Relaxed structures from a DFT study of gaseous Ir(CO)4; name: tetracarbonyliridium

They can include metastable forms and fragments. An ion may have rearranged or come apart. Learned potentials proposed many of the starting structures.

The neutral form of Ir(CO)4 (4 C, 1 Ir and 4 O atoms, doublet), relaxed in ωB97X-D3(BJ):
9
pbc="F F F"
Ir -0.001 0 0
C 0.188 1.872 -0.441
O 0.305 2.977 -0.69
C -1.503 0.309 1.177
O -2.394 0.493 1.86
C 1.868 -0.38 -0.305
O 2.968 -0.605 -0.498
C -0.555 -1.8 -0.431
O -0.876 -2.865 -0.674

The cation of Ir(CO)4 (4 C, 1 Ir and 4 O atoms, charge +1, singlet), relaxed in ωB97X-D3(BJ):
9
pbc="F F F"
Ir 0 0 0
C -1.289 1.493 0.004
O -2.02 2.342 0.007
C -0.96 -0.828 -1.511
O -1.504 -1.299 -2.369
C 0.96 0.828 1.511
O 1.505 1.3 2.369
C 1.289 -1.493 -0.004
O 2.02 -2.342 -0.007

The anion of Ir(CO)4 (4 C, 1 Ir and 4 O atoms, charge -1, singlet), relaxed in ωB97X-D3(BJ):
9
pbc="F F F"
Ir -0.002 0 0
C -0.108 1.623 -0.999
O -0.17 2.606 -1.605
C -0.98 0.188 1.628
O -1.57 0.302 2.616
C 1.824 -0.382 0.398
O 2.931 -0.614 0.64
C -0.74 -1.428 -1.028
O -1.186 -2.294 -1.651
